Relaxed structures from a DFT study of the reaction Be (adatom) + Al (top layer) → Be (top layer) + Al (adatom) (an adatom's exchange into the top layer) on clean AlN(10-10)

They can include metastable forms and reference structures, such as a clean host or a free molecule. Learned potentials proposed many of the starting structures, and made any amorphous part.

A slab (Al48BeH16N48), relaxed in r2SCAN+rVV10 with the first 48 atoms held:
113
Lattice="12.4152 0 0 0 9.9456 0 0 0 22.5" pbc="T T F"
H 0 4.48 6
H 3.104 4.48 6
H 6.208 4.48 6
H 9.311 4.48 6
H 0 9.453 6
H 3.104 9.453 6
H 6.208 9.453 6
H 9.311 9.453 6
H 0 2.213 6.542
H 3.104 2.213 6.542
H 6.208 2.213 6.542
H 9.311 2.213 6.542
H 0 7.186 6.542
H 3.104 7.186 6.542
H 6.208 7.186 6.542
H 9.311 7.186 6.542
Al 0 0 7.501
Al 3.104 0 7.501
Al 6.208 0 7.501
Al 9.311 0 7.501
N 0 1.898 7.501
N 3.104 1.898 7.501
N 6.208 1.898 7.501
N 9.311 1.898 7.501
Al 0 4.973 7.501
Al 3.104 4.973 7.501
Al 6.208 4.973 7.501
Al 9.311 4.973 7.501
N 0 6.871 7.501
N 3.104 6.871 7.501
N 6.208 6.871 7.501
N 9.311 6.871 7.501
Al 1.552 2.486 8.397
Al 4.656 2.486 8.397
Al 7.76 2.486 8.397
Al 10.863 2.486 8.397
N 1.552 4.385 8.397
N 4.656 4.385 8.397
N 7.76 4.385 8.397
N 10.863 4.385 8.397
Al 1.552 7.459 8.397
Al 4.656 7.459 8.397
Al 7.76 7.459 8.397
Al 10.863 7.459 8.397
N 1.552 9.357 8.397
N 4.656 9.357 8.397
N 7.76 9.357 8.397
N 10.863 9.357 8.397
N 1.552 1.874 10.183
N 4.662 1.875 10.183
N 7.76 1.875 10.177
N 10.857 1.875 10.183
Al 1.552 4.939 10.198
Al 4.659 4.939 10.199
Al 7.759 4.939 10.194
Al 10.86 4.939 10.199
N 7.759 6.842 10.158
N 1.552 6.853 10.185
N 4.659 6.85 10.179
N 10.86 6.85 10.179
Al 1.552 9.908 10.205
Al 4.654 9.911 10.192
Al 7.76 9.917 10.178
Al 10.865 9.911 10.192
Al 3.107 2.481 11.052
Al 6.217 2.493 11.053
Al 9.302 2.494 11.053
Al 12.412 2.481 11.052
N -0.001 4.366 11.087
N 3.105 4.365 11.087
N 6.211 4.373 11.091
N 9.308 4.373 11.091
Al 6.225 7.431 11.054
Al 9.294 7.431 11.054
Al 3.111 7.455 11.053
Al 12.408 7.455 11.053
N 3.111 9.342 11.1
N 6.219 9.328 11.07
N 9.3 9.328 11.07
N 12.408 9.342 11.1
N 6.218 1.819 12.882
N 9.301 1.819 12.882
N 3.113 1.854 12.896
N 12.406 1.854 12.896
N 3.122 6.834 12.89
N 12.397 6.834 12.89
N 6.291 6.874 12.876
N 9.228 6.874 12.876
Al 6.177 9.862 12.884
Al 9.342 9.862 12.884
Al 3.112 4.931 12.957
Al 12.407 4.931 12.957
Al 6.243 4.973 12.97
Al 9.276 4.973 12.97
Al 3.111 9.893 12.98
Al 12.409 9.893 12.98
Be 7.76 7.553 13.337
Al 1.552 2.599 13.527
Al 4.675 2.607 13.52
Al 10.844 2.607 13.52
Al 4.712 7.543 13.52
Al 10.807 7.542 13.52
Al 1.552 7.558 13.528
Al 7.759 2.579 13.589
N 7.76 4.321 13.726
N 1.552 4.351 13.721
N 4.676 4.359 13.71
N 10.843 4.359 13.71
N 7.76 9.199 13.734
N 1.552 9.31 13.737
N 4.676 9.302 13.746
N 10.843 9.302 13.746
Al 7.76 0.065 15.345
